Relaxed surfaces of Ba2KB12Se2Na (C2221)

Miller indices refer to the conventional cell with roughly a = 29.3 Å, b = 6.1 Å, c = 6.1 Å. A slab's termination, or an adsorbate's site, needn't be the most stable one. Unless it was free, the lattice is the bulk crystal's, which may come from another functional.

A (100) slab (24 B, 4 Ba, 2 K, 2 Na and 4 Se atoms), relaxed in r2SCAN:
36
Lattice="6.081 0 0 0 6.0813 0 0 0 30.4332" pbc="T T F"
Na 3.618 0.527 8.553
Se 0.096 0.023 9.816
Se 3.113 3.085 9.816
Ba 0.069 3.06 10.893
K 3.065 6.055 11.214
B 0.047 0.01 11.893
B 3.101 3.037 11.893
B 0.949 0.9 13.098
B 5.233 0.9 13.098
B 2.195 2.143 13.095
B 3.991 2.142 13.098
B 2.195 3.938 13.093
B 3.991 3.939 13.098
B 0.948 5.186 13.094
B 5.234 5.185 13.095
B 0.05 0 14.338
B 3.092 3.042 14.338
Ba 0.052 3.041 15.215
Ba 3.092 6.081 15.218
B 3.091 3.04 16.095
B 0.051 6.08 16.095
B 0.95 0.898 17.335
B 5.236 0.898 17.338
B 2.193 2.141 17.335
B 3.989 2.141 17.335
B 2.193 3.936 17.339
B 3.988 3.936 17.34
B 0.95 5.183 17.336
B 5.236 5.184 17.34
B 0.06 0.004 18.54
B 3.088 3.031 18.54
K 0.025 3.066 19.219
Ba 3.11 6.062 19.541
Se 3.136 3.018 20.618
Se 0.073 6.036 20.618
Na 0.577 2.514 21.88

A (310) slab (48 B, 8 Ba, 4 K, 4 Na and 8 Se atoms), relaxed in r2SCAN with the first 36 atoms held:
72
Lattice="6.081 0 0 0 17.2435 0 0 0 25.1993" pbc="T T F"
B 0 2.595 10.487
B 0.895 1.098 10.616
B 5.186 1.102 10.619
B 3.04 14.661 10.843
Ba 3.04 3.367 10.968
Se 0 9.245 11.05
B 2.146 13.133 10.953
B 3.935 13.129 10.95
Na 1.52 6.845 11.218
Ba 0 15.417 11.314
Se 0 4.355 11.584
B 2.138 0.435 11.669
B 3.942 0.439 11.671
K 3.04 10.219 11.656
B 3.04 16.152 11.772
B 0.902 12.48 12.011
B 5.179 12.476 12.009
B 0 10.992 12.139
B 3.04 0.976 13.061
B 2.139 16.735 13.19
B 3.943 16.732 13.188
B 0 13.059 13.427
K 0 1.749 13.543
B 0.902 11.529 13.528
B 5.179 11.533 13.53
Se 3.04 7.613 13.615
Ba 3.04 13.794 13.885
Na 4.561 5.123 13.981
Se 3.04 2.723 14.15
Ba 0 8.601 14.231
B 0.895 16.082 14.249
B 5.186 16.078 14.246
B 0 14.55 14.356
B 2.146 10.866 14.581
B 3.935 10.87 14.583
B 3.04 9.373 14.712
K 6.027 4.63 7.719
B 3.089 4.034 8.111
B 3.835 2.634 8.212
B 2.255 2.554 8.286
Se 3.075 10.919 8.351
Se 2.833 5.922 8.513
Ba 3.062 16.928 8.529
B 0.822 14.747 8.573
B 5.316 14.701 8.636
B 0.084 16.189 8.556
Na 4.218 8.408 8.946
Ba 0.05 11.863 8.925
B 0.863 2.057 9.049
B 5.199 2.015 9.057
B 6.056 0.489 9.171
B 2.175 14.073 9.4
B 3.938 14.095 9.417
B 3.059 12.573 9.539
B 0.019 16.638 15.66
B 0.897 15.117 15.782
B 5.216 15.138 15.8
B 3.016 11.479 16.028
B 2.159 9.953 16.142
B 3.904 9.911 16.15
Ba 3.09 0.105 16.274
Na 1.178 3.56 16.253
B 3.124 13.023 16.643
B 2.276 14.51 16.564
B 3.862 14.464 16.627
Se 5.873 6.046 16.686
Ba 0.022 12.284 16.671
Se 0.035 1.049 16.848
B 5.296 9.414 16.913
B 0.795 9.334 16.987
B 0.049 7.934 17.088
K 2.987 7.338 17.48

A (111) slab (72 B, 12 Ba, 6 K, 6 Na and 12 Se atoms), relaxed in r2SCAN with the first 38 atoms held:
108
Lattice="8.6 0 0 2.1501 14.7903 0 0 0 28.5604" pbc="T T F"
Ba 2.15 6.31 12.154
Ba 6.45 6.293 12.152
B 4.305 4.071 12.715
B 8.595 4.076 12.715
K 2.15 10.479 12.767
Ba 6.45 10.489 12.768
B 4.294 8.266 13.33
B 8.605 8.272 13.331
Se 4.3 0.649 13.496
Se 8.6 0.677 13.5
B 4.3 2.701 13.797
B 8.6 2.714 13.799
B 1.27 3.895 13.978
B 3.029 3.89 13.977
B 5.57 3.891 13.967
B 7.329 3.897 13.968
B 4.3 5.116 14.152
B 8.6 5.123 14.153
B 4.3 6.854 14.407
B 8.6 6.861 14.408
B 1.27 8.092 14.584
B 3.029 8.087 14.583
B 5.57 8.085 14.593
B 7.329 8.091 14.594
B 4.3 9.264 14.761
B 8.6 9.276 14.763
Se 4.3 11.301 15.061
Se 8.6 11.329 15.065
B 4.295 3.701 15.228
B 8.604 3.707 15.229
Na 2.225 13.239 15.269
Na 6.374 13.217 15.419
K 2.149 1.499 15.794
Ba 6.449 1.489 15.792
B 4.305 7.897 15.845
B 8.594 7.902 15.845
Ba 2.149 5.668 16.406
Ba 6.449 5.685 16.409
Ba 6.448 7.01 8.011
Ba 2.152 10.574 8.298
K 6.445 10.971 8.384
B 4.293 4.63 8.829
B 8.605 4.612 8.83
Se 4.274 1.28 9.146
B 4.338 8.837 9.101
B 8.563 8.825 9.097
Se 8.609 1.253 9.191
B 4.31 3.179 9.574
B 8.583 3.164 9.585
B 1.313 4.489 9.78
B 2.985 4.494 9.78
B 5.615 4.464 9.794
B 7.282 4.46 9.795
B 4.294 5.789 9.991
B 8.602 5.779 9.988
B 4.304 7.476 10.209
B 8.596 7.467 10.207
B 1.267 8.669 10.336
B 3.033 8.676 10.338
B 5.573 8.703 10.381
B 7.326 8.696 10.379
B 4.296 9.88 10.498
B 8.604 9.864 10.491
Se 4.274 11.935 10.585
Se 8.63 11.906 10.571
Na 6.543 13.862 10.837
B 4.303 4.297 10.944
B 8.594 4.293 10.946
Na 2.076 13.834 10.964
Ba 2.154 2 11.458
K 6.442 2.014 11.475
B 4.291 8.539 11.614
B 8.609 8.532 11.612
B 4.291 3.444 16.945
B 8.608 3.439 16.946
Ba 2.146 9.909 17.041
K 6.453 9.884 17.031
B 4.304 7.69 17.627
B 8.596 7.689 17.627
Se 0.063 0.041 17.974
Se 4.231 0.063 17.963
B 4.29 2.12 18.076
B 8.609 2.109 18.078
B 1.266 3.32 18.226
B 3.033 3.324 18.226
B 5.572 3.289 18.185
B 7.327 3.285 18.185
B 4.308 4.514 18.352
B 8.591 4.509 18.353
B 4.294 6.201 18.591
B 8.606 6.198 18.59
B 1.307 7.497 18.811
B 2.993 7.499 18.811
B 5.61 7.536 18.789
B 7.29 7.535 18.79
B 4.301 8.766 19.013
B 8.599 8.762 19.016
Na 6.455 12.371 19.294
Se 4.281 10.71 19.402
Se 8.624 10.705 19.414
B 4.336 3.158 19.47
B 8.562 3.152 19.47
Na 2.152 12.444 19.591
B 4.3 7.324 19.792
B 8.601 7.319 19.792
K 6.442 1.071 20.095
Ba 2.154 1.497 20.286
Ba 6.451 4.973 20.57

A (111) slab (72 B, 12 Ba, 6 K, 6 Na and 12 Se atoms), relaxed in r2SCAN with the first 36 atoms held:
108
Lattice="8.6 0 0 2.1501 14.7903 0 0 0 28.0027" pbc="T T F"
B 8.604 3.446 12.154
B 4.294 3.451 12.155
Ba 2.149 9.863 12.208
K 6.449 9.853 12.207
B 4.305 7.647 12.771
B 8.594 7.641 12.77
Se 8.599 0.024 12.935
Se 4.299 0.052 12.94
B 4.299 2.088 13.239
B 8.599 2.076 13.237
B 1.27 3.266 13.407
B 3.029 3.272 13.407
B 5.57 3.27 13.418
B 7.329 3.265 13.417
B 4.299 4.498 13.593
B 8.599 4.491 13.592
B 4.299 6.236 13.848
B 8.599 6.229 13.847
B 1.27 7.46 14.033
B 3.029 7.466 14.034
B 5.57 7.467 14.024
B 7.329 7.462 14.023
B 8.599 8.639 14.201
B 4.299 8.651 14.203
Se 4.299 10.703 14.505
Se 8.599 10.676 14.5
B 4.304 3.082 14.669
B 8.594 3.076 14.668
Na 6.525 12.614 14.708
Na 2.073 12.591 14.859
Ba 2.149 0.864 15.232
K 6.449 0.874 15.233
B 4.294 7.277 15.285
B 8.604 7.272 15.285
Ba 6.449 5.042 15.846
Ba 2.149 5.06 15.848
K 2.147 10.121 7.743
Ba 6.451 9.969 7.796
B 4.291 4.009 8.274
B 8.606 4.033 8.273
Se 4.304 0.65 8.617
Se 8.58 0.684 8.563
B 4.303 8.201 8.654
B 8.595 8.215 8.659
B 4.28 2.559 9.03
B 8.614 2.578 9.016
B 1.316 3.861 9.234
B 2.981 3.855 9.235
B 5.613 3.865 9.221
B 7.284 3.872 9.221
B 4.298 5.154 9.43
B 8.599 5.166 9.435
B 4.294 6.827 9.636
B 8.604 6.839 9.64
B 1.285 8.071 9.798
B 3.014 8.064 9.796
B 5.587 8.057 9.832
B 7.311 8.064 9.835
B 4.298 9.287 9.972
B 8.6 9.303 9.979
Se 4.321 11.306 9.973
Se 8.577 11.333 9.987
Na 2.232 13.257 10.249
B 4.303 3.673 10.402
B 8.594 3.679 10.4
Na 6.371 13.242 10.43
K 2.141 1.425 10.931
Ba 6.456 1.409 10.914
B 4.3 7.93 11.039
B 8.598 7.939 11.041
Ba 2.15 5.662 11.596
Ba 6.449 5.675 11.603
B 4.301 2.796 16.399
B 8.597 2.804 16.398
K 2.153 9.198 16.509
Ba 6.444 9.238 16.531
B 4.295 7.024 17.034
B 8.604 7.029 17.034
Se 2.145 14.2 17.398
Se 6.455 14.174 17.416
B 4.297 1.465 17.539
B 8.602 1.478 17.535
B 5.572 2.656 17.65
B 7.327 2.662 17.65
B 1.268 2.661 17.692
B 3.032 2.655 17.692
B 4.303 3.87 17.799
B 8.596 3.878 17.8
B 4.304 5.573 18.013
B 8.595 5.581 18.017
B 1.283 6.832 18.252
B 3.017 6.827 18.251
B 5.578 6.826 18.257
B 7.32 6.832 18.257
B 4.289 8.011 18.515
B 8.609 8.022 18.512
Na 2.172 11.643 18.734
B 4.318 2.512 18.939
B 8.581 2.519 18.939
Se 4.311 9.983 18.89
Se 8.588 10.008 18.869
Na 6.425 11.684 19.098
B 4.296 6.582 19.412
B 8.603 6.595 19.413
Ba 6.455 0.547 19.535
K 2.144 0.488 19.611
Ba 2.15 4.562 20.056
Ba 6.45 4.603 20.06

A (312) slab (96 B, 16 Ba, 8 K, 8 Na and 16 Se atoms), relaxed in r2SCAN with the first 54 atoms held:
144
Lattice="13.598 0 0 -5.439 15.1911 0 0 0 26.1472" pbc="T T F"
Ba -1.36 4.118 11.107
Se 1.359 9.664 11.241
B 5.439 4.976 11.346
B 4.232 6.281 11.298
Ba -2.72 14.876 11.283
B 9.518 0.561 11.527
B 8.311 1.825 11.468
B 0.962 6.205 11.531
B 5.042 1.761 11.703
B 9.915 6.123 11.825
B 0.397 1.679 11.998
B 5.439 7.327 12.002
B 6.645 6.067 12.063
B 10.725 1.612 12.232
B 9.518 2.912 12.183
Ba -1.36 8.204 12.246
Se 8.158 13.416 12.288
Ba 2.719 3.77 12.422
Na 3.303 11.344 12.466
B 8.314 5.913 12.597
Se 5.439 9.326 12.559
K 1.359 14.521 12.595
B 9.518 4.604 12.654
B -0.001 0.208 12.84
B 12.394 1.468 12.769
B 5.032 5.846 12.839
B 9.112 1.391 13.008
B 0.406 5.763 13.139
B 4.485 1.307 13.309
B 9.518 6.95 13.308
B 10.722 5.694 13.38
B -0.001 2.554 13.494
B 1.203 1.25 13.553
K 2.719 7.829 13.553
Se -1.36 13.024 13.59
Ba 6.798 3.388 13.727
Na 7.574 11.005 13.683
B -1.207 5.55 13.918
Se 9.518 8.933 13.861
Ba 5.439 14.146 13.903
B -0.001 4.246 13.966
B 2.872 1.095 14.087
B -1.36 15.022 14.147
B 9.121 5.475 14.15
B 13.2 1.031 14.323
B 4.476 5.393 14.444
B 8.555 0.949 14.617
B -0.001 6.597 14.621
B 1.206 5.337 14.682
B 4.079 2.182 14.802
B 5.286 0.882 14.852
Ba 6.798 7.473 14.866
Se 2.719 12.686 14.907
Ba 10.878 3.04 15.041
K 0.078 9.007 8.081
Se 6.619 10.387 8.069
Na 9.232 11.622 8.068
B -2.431 7.06 8.173
B 1.603 2.642 8.378
B 6.871 8.457 8.377
Se -4.165 14.456 8.36
Ba 4.084 4.83 8.501
B 7.998 7.252 8.506
Ba 8.037 0.57 8.645
B 12.009 2.658 8.632
B 10.832 3.945 8.589
B 10.898 5.573 8.722
B 9.61 7.034 8.682
B 0.049 2.558 8.846
B 1.3 1.133 8.907
B 6.494 7.091 9.076
B 10.524 2.502 9.159
B 1.82 6.835 9.236
B 5.838 2.439 9.414
B -2.7 8.128 9.383
B -1.436 6.744 9.473
Ba 4.109 8.823 9.484
B 1.337 3.695 9.616
Se 0.034 14.214 9.552
B 2.604 2.308 9.656
Ba 8.099 4.505 9.719
Se -2.589 10.08 9.731
K 12.205 0.059 9.893
B 0.202 6.628 9.951
B 1.377 5.339 10.053
B 5.436 0.942 10.205
B 4.247 2.202 10.157
B 10.544 6.617 10.191
B 0.975 2.121 10.346
Na 6.365 12.017 10.403
B 5.836 6.482 10.529
B 9.893 2.016 10.69
B 1.379 7.673 10.701
B 2.577 6.416 10.795
B 5.431 3.294 10.904
Na -0.538 11.8 10.933
Se 4.058 13.778 10.871
B 6.635 1.985 10.955
K 8.269 8.737 10.972
K -4.123 13.633 15.135
B 2.879 5.182 15.201
B 4.08 3.868 15.251
Se 0.006 8.544 15.33
B 6.946 0.741 15.355
Na -2.225 10.571 15.424
B 2.709 14.678 15.444
B -0.375 5.134 15.457
B 3.679 0.678 15.609
B 8.538 5.027 15.803
Na 2.31 10.108 15.838
B 12.594 0.502 15.944
B 5.265 4.954 16.001
B 4.075 6.192 15.968
B 8.144 1.81 16.098
B 9.325 0.53 16.193
K 10.912 7.122 16.287
Se 6.659 12.231 16.319
Ba 1.398 2.677 16.41
B 8.168 3.452 16.526
B 6.91 4.844 16.493
Ba 0 13.532 16.56
B 10.966 0.396 16.674
Se 4.061 8.134 16.683
B 6.826 14.177 16.721
B 3.668 4.699 16.754
B 7.705 0.307 16.914
B -1.016 4.627 16.97
B 3.034 0.126 17.106
B 8.184 6.002 17.24
B 9.463 4.596 17.305
B 13.523 0.099 17.446
B 12.246 1.547 17.437
B 11.106 4.456 17.531
B 12.261 3.187 17.574
Ba 1.429 6.445 17.551
B -3.898 15.167 17.589
Ba 5.444 2.329 17.654
B -2.712 13.893 17.709
B 7.913 4.489 17.771
Se 8.298 7.866 17.801
Na 6.299 9.718 17.833
B 11.964 0.041 17.944
Se -2.579 12.024 17.992
K 4.019 13.398 18.056

A (421) slab (120 B, 20 Ba, 10 K, 10 Na and 20 Se atoms), relaxed in r2SCAN with the first 64 atoms held:
180
Lattice="13.5976 0 0 -4.0791 15.6114 0 0 0 28.3448" pbc="T T F"
B 1.208 0.001 12.043
B 9.916 11.083 12.015
B 9.519 14.311 12.103
K 10.879 2.311 12.211
B 6.647 11.169 12.244
B 5.44 9.914 12.286
Ba 2.72 13.483 12.411
B 4.08 1.468 12.524
B 2.876 0.2 12.562
Ba -1.359 9.05 12.607
B 9.519 12.664 12.715
B 13.192 0.286 12.797
B 8.316 11.357 12.767
Se 5.44 7.985 13.003
B 5.033 11.454 12.998
B 8.566 0.395 13.09
Se 8.159 3.86 13.086
Na 3.448 5.956 13.135
B 5.284 0.483 13.324
B 0.407 11.563 13.291
B 0.001 14.792 13.375
Ba 1.36 2.794 13.482
B -2.875 11.64 13.529
B 9.519 10.377 13.565
Ba 6.8 13.973 13.679
B 6.952 0.671 13.848
B 8.159 1.93 13.803
K 2.72 9.533 13.879
B -1.206 11.84 14.048
B 0.001 13.145 13.987
B 3.683 0.766 14.073
Na 7.431 6.362 14.229
Se 9.519 8.432 14.288
B 9.122 11.924 14.278
B 12.635 0.873 14.36
Se 12.238 4.36 14.351
B 9.366 0.948 14.592
B 4.477 12.03 14.564
B 4.08 15.258 14.652
K 5.44 3.258 14.76
B 0.001 10.862 14.835
B 1.208 12.116 14.793
Ba -2.719 14.43 14.96
B 11.035 1.147 15.111
B 12.238 2.415 15.074
Ba 6.8 9.998 15.157
B 7.753 1.233 15.346
B 2.877 12.305 15.316
B 4.08 13.612 15.264
B -0.406 12.401 15.548
B 3.127 1.342 15.639
Se 2.72 4.807 15.635
Se 0.001 8.932 15.553
Na 11.607 6.903 15.684
B 8.566 12.51 15.84
B 12.238 0.128 15.924
B -0.155 1.43 15.874
Ba 9.519 3.742 16.031
B 4.08 11.324 16.114
B 5.284 12.588 16.078
Ba 1.361 14.92 16.228
B 1.513 1.619 16.397
B 2.72 2.878 16.352
K -2.719 10.481 16.428
Se 2.767 8.792 6.612
Na 7.387 3.721 7.475
Se 5.268 1.974 7.953
B 2.214 9.635 8.08
B 1.617 14.21 8.3
Ba 12.148 0.671 8.38
K -0.188 7.782 8.428
B -2.403 9.832 8.468
Ba 4.264 12.205 8.565
B -2.715 12.978 8.627
B -1.572 14.224 8.569
B 5.411 0.155 8.681
Se 6.721 6.457 8.662
B 6.973 8.453 8.721
B 8.034 9.674 8.775
B 0.066 14.373 8.769
B -2.679 11.36 8.9
B 9.638 9.933 8.968
Se 9.554 2.418 9.144
B -3.062 14.454 9.098
B 5.854 14.571 9.297
B 6.529 9.864 9.354
B 1.767 10.198 9.499
B 2.615 14.705 9.546
K 2.695 1.296 9.614
B 1.359 13.31 9.646
B 10.881 8.898 9.783
B -1.439 10.253 9.759
Ba 8.144 12.514 9.786
Ba 4.348 8.088 9.937
B 9.507 0.513 9.97
Na 2.305 4.56 9.981
B 4.254 14.872 10.032
B 0.183 10.407 10.234
B 1.375 11.712 10.226
B 0.994 14.942 10.215
Na 8.851 5.103 10.266
Se 10.959 6.983 10.314
Se -0.013 2.889 10.397
B 10.55 10.464 10.449
B -3.715 15.087 10.543
B 5.842 10.62 10.742
B 6.632 15.164 10.808
Ba 6.782 1.912 10.865
B 5.439 13.857 10.865
B 1.402 9.382 10.98
B 2.599 10.672 11.004
Ba -1.335 13.014 11.225
B 0.005 0.998 11.266
B 8.296 15.346 11.319
Se 1.412 7.333 11.404
K 8.242 8.45 11.398
B 5.444 12.205 11.449
B 4.237 10.889 11.508
B 5.036 15.445 11.545
Na -0.874 5.346 11.678
Se 4.08 3.425 11.827
B 0.986 10.926 11.758
B 0.397 15.543 11.811
B 8.159 14.085 16.532
B 11.843 1.713 16.62
B 6.954 12.767 16.608
B 3.701 12.871 16.831
B 7.184 1.833 16.884
Se 4.056 9.407 16.931
Se 6.797 5.343 17.027
Na 1.977 7.292 17.014
B 3.937 1.891 17.111
B -0.968 12.988 17.089
B 2.713 0.585 17.163
K -0.06 4.343 17.215
B 9.383 13.067 17.32
B 8.185 11.795 17.391
Ba 5.373 15.401 17.437
B 5.581 2.087 17.609
B 6.78 3.356 17.63
B -1.385 14.58 17.737
B -2.563 13.272 17.81
B 2.336 2.153 17.88
Ba 1.328 11.022 17.881
Na 6.28 7.913 18.005
B 7.797 13.318 18.094
B 11.23 2.349 18.193
Se 10.721 5.804 18.249
Se 8.245 9.926 18.296
B 3.226 13.559 18.328
B 6.758 1.065 18.443
B 7.961 2.345 18.422
B -0.206 13.598 18.588
Ba 4.07 4.541 18.674
B -1.388 12.344 18.691
Ba 0.048 0.269 18.825
B 10.871 3.914 18.84
B 9.599 2.526 18.896
B 2.607 15.03 18.861
B 6.326 2.631 19.135
K 5.447 11.417 19.066
B 1.393 13.828 19.092
Na 10.692 8.363 19.249
B 1.667 2.844 19.303
B -1.782 13.909 19.316
Se -1.309 10.553 19.642
B 7.213 13.978 19.551
B 10.862 1.443 19.741
B 12.149 2.879 19.657
B 0.176 3.06 19.793
B 1.324 4.327 19.768
Se 1.503 6.237 19.784
B 4.115 13.903 19.886
B 2.608 13.507 20.031
B 5.682 14.132 20.029
B 6.846 15.431 19.984
Ba 4.146 0.659 20.086
K 8.105 4.782 20.14
B 10.594 2.978 20.155
Ba 9.652 12.249 20.316

A (310) slab (48 B, 8 Ba, 4 K, 4 Na and 8 Se atoms), relaxed in r2SCAN with the first 36 atoms held:
72
Lattice="6.081 0 0 0 17.2435 0 0 0 25.1864" pbc="T T F"
B 3.04 7.41 10.474
B 2.139 5.926 10.603
B 3.943 5.922 10.601
B 0 2.25 10.84
B 0.902 0.72 10.941
B 5.179 0.724 10.944
K 0 8.183 10.956
Se 3.04 14.047 11.028
Ba 3.04 2.985 11.298
Na 4.561 11.557 11.394
Se 3.04 9.157 11.563
Ba 0 15.035 11.645
B 0.895 5.273 11.662
B 5.186 5.269 11.659
B 0 3.741 11.77
B 2.146 0.057 11.994
B 3.935 0.061 11.996
B 3.04 15.807 12.126
B 0 5.812 13.061
B 0.895 4.315 13.19
B 5.186 4.319 13.193
B 3.04 0.635 13.417
Ba 3.04 6.584 13.542
B 3.935 16.346 13.524
B 2.146 16.35 13.527
Se 0 12.462 13.624
Na 1.52 10.062 13.792
Ba 0 1.391 13.888
B 2.138 3.652 14.243
B 3.942 3.656 14.245
Se 0 7.572 14.158
K 3.04 13.436 14.23
B 3.04 2.126 14.346
B 0.902 15.697 14.585
B 5.179 15.693 14.583
B 0 14.209 14.712
B 6.075 8.973 8.135
Ba 3.014 9.592 8.17
B 0.829 7.627 8.307
B 5.24 7.623 8.312
B 3.044 3.774 8.387
Se 5.991 10.981 8.45
Se 6.068 15.752 8.401
Ba 6.08 4.72 8.494
B 2.1 2.534 8.63
B 3.986 2.532 8.627
Na 1.418 13.381 8.633
K 3.059 16.677 8.823
B 2.126 6.85 9.074
B 3.948 6.852 9.074
B 3.038 5.343 9.183
B 5.174 1.65 9.397
B 0.911 1.658 9.401
B 0.012 0.177 9.501
B 3.052 4.198 15.685
B 2.134 2.726 15.789
B 3.952 2.718 15.786
B 6.079 16.276 16.004
B 0.907 14.767 16.112
B 5.166 14.769 16.112
K 0.019 4.942 16.363
B 0.945 1.843 16.56
B 5.14 1.841 16.556
Na 4.458 8.238 16.553
Se 2.95 10.638 16.736
Ba 3.04 16.899 16.692
B 0.004 0.601 16.799
Se 3.027 5.867 16.785
B 2.199 13.996 16.874
B 3.869 13.992 16.879
Ba 6.054 12.027 17.016
B 3.035 12.646 17.051

A (211) slab (120 B, 20 Ba, 10 K, 10 Na and 20 Se atoms), relaxed in r2SCAN with the first 76 atoms held:
180
Lattice="8.6 0 0 0.0004 30.5037 0 0 0 27.6858" pbc="T T F"
Na 4.376 26.282 11.708
Ba 0 18.643 11.783
Ba 4.3 18.626 11.778
Na 8.524 26.239 11.853
B -0.001 4.222 12.027
B 4.299 4.229 12.029
B 2.155 16.348 12.026
B 6.445 16.353 12.027
Se 2.149 12.85 12.322
Se 6.449 12.877 12.33
B 4.304 0.991 12.402
B 8.594 0.986 12.4
B 1.27 5.415 12.383
B 3.029 5.421 12.385
B 5.57 5.423 12.375
B 7.329 5.418 12.373
B -0.001 6.559 12.714
B 4.299 6.571 12.717
Ba 2.15 29.22 12.65
K 6.45 29.23 12.653
B 2.149 14.841 12.907
B 6.449 14.852 12.91
K 0 22.686 12.971
Ba 4.3 22.695 12.974
B 3.42 15.995 13.241
B 5.179 16.001 13.242
B 2.144 20.416 13.221
B 6.455 20.422 13.222
Se -0.001 8.534 13.294
Se 4.299 8.561 13.302
B 0.879 15.992 13.25
B 7.72 15.998 13.252
B 0.004 5.054 13.596
B 4.294 5.059 13.597
B 2.149 17.182 13.595
B 6.449 17.189 13.597
Ba 2.149 2.785 13.846
Ba 6.449 2.768 13.841
Na 6.525 10.424 13.771
Na 2.073 10.381 13.916
B 4.304 0.49 14.088
B 8.594 0.495 14.09
B 2.149 18.868 14.09
B 6.449 18.875 14.092
B 0.879 20.064 14.436
B 3.42 20.061 14.446
B 5.179 20.066 14.447
B 7.72 20.069 14.438
Se 0 27.523 14.393
Se 4.3 27.496 14.385
B 2.144 15.631 14.463
B 6.454 15.637 14.465
K -0.001 13.372 14.716
Ba 4.299 13.362 14.713
B 2.149 21.205 14.777
B 6.449 21.216 14.78
K 2.149 6.828 15.034
Ba 6.449 6.837 15.037
B 0 29.498 14.973
B 4.3 29.487 14.969
B 1.27 0.14 15.315
B 3.029 0.134 15.313
B 5.57 0.137 15.303
B 7.328 0.143 15.305
B 0.004 4.563 15.285
B 4.294 4.558 15.283
Se 2.149 23.18 15.357
Se 6.449 23.207 15.365
B -0.001 1.331 15.66
B 4.299 1.324 15.658
B 2.155 19.7 15.659
B 6.444 19.705 15.66
Na 0.075 25.07 15.833
Ba 4.299 17.431 15.909
Ba 8.599 17.414 15.904
Na 4.224 25.027 15.979
Se 2.133 14.133 8.069
Se 6.464 14.113 8.084
B 2.153 17.482 8.253
B 6.444 17.467 8.251
B 2.169 15.943 8.799
B 6.426 15.929 8.805
B 0.835 17.198 9.176
B 3.464 17.193 9.185
B 5.132 17.188 9.185
B 7.762 17.193 9.175
B 2.142 21.572 9.465
B 6.455 21.552 9.456
Na 2.435 11.916 9.605
Na 6.072 11.919 9.643
B 2.147 18.442 9.566
B 6.449 18.43 9.562
Ba 2.151 3.767 9.718
Ba 6.447 3.821 9.731
B 2.147 20.047 10.036
B 6.45 20.032 10.035
B 4.305 1.708 10.141
B 8.593 1.688 10.149
B 2.146 16.832 10.318
B 6.451 16.824 10.317
Se 0.006 28.763 10.321
Se 4.285 28.79 10.291
B 0.833 21.298 10.406
B 3.461 21.294 10.388
B 5.137 21.287 10.385
B 7.764 21.291 10.403
Ba 0.001 14.548 10.508
K 4.292 14.632 10.563
K 6.442 7.86 10.742
B 8.584 0.139 10.837
B 4.312 0.158 10.83
Ba 2.163 7.787 10.809
B 6.465 22.535 10.76
B 2.131 22.555 10.772
B 0.008 5.76 11.145
B 4.292 5.764 11.148
B 1.286 1.346 11.241
B 7.307 1.345 11.244
B 3.015 1.352 11.241
B 5.588 1.351 11.243
Se 6.447 24.425 11.278
Se 2.152 24.454 11.306
B 2.15 20.968 11.541
B 6.447 20.957 11.538
B 0.003 2.562 11.63
B 4.295 2.568 11.633
B 4.299 2.999 16.149
B 2.147 15.096 16.115
B 6.452 15.087 16.115
B -0.001 3.004 16.151
B 1.272 4.188 16.496
B 3.027 4.186 16.495
B 5.567 4.175 16.53
B 7.332 4.177 16.53
B 4.307 30.28 16.527
B 8.592 30.288 16.529
Se 2.103 11.611 16.607
Se 6.491 11.581 16.595
Ba 6.448 28.219 16.733
K 2.15 28.17 16.821
B 4.301 5.301 16.88
B 8.598 5.306 16.881
B 2.144 13.609 16.987
B 6.455 13.592 16.983
K 4.303 21.557 17.218
Ba 8.595 21.558 17.237
B 0.866 14.799 17.302
B 3.431 14.783 17.338
B 5.169 14.776 17.337
B 7.734 14.792 17.301
B 2.142 19.2 17.368
B 6.457 19.195 17.369
Na 2.162 9.101 17.606
B 0.017 3.789 17.735
B 4.281 3.785 17.733
Se 4.305 7.233 17.662
Se 8.597 7.241 17.657
B 2.157 15.968 17.672
B 6.442 15.958 17.672
Ba 2.15 1.49 17.902
Ba 6.449 1.58 17.927
Na 6.443 9.157 17.922
B 2.149 17.593 18.104
B 6.45 17.587 18.102
B 6.453 14.444 18.463
B 2.146 14.457 18.469
B 0.833 18.847 18.513
B 7.765 18.844 18.513
B 3.469 18.859 18.507
B 5.13 18.856 18.507
B 2.163 20.1 18.922
B 6.436 20.092 18.926
Ba 2.148 5.305 19.127
K 4.293 12.57 19.107
K 6.451 5.341 19.231
Ba 0.01 12.775 19.165
B 2.159 18.542 19.424
B 6.44 18.533 19.423
Se 2.138 21.91 19.588
Se 6.461 21.901 19.596
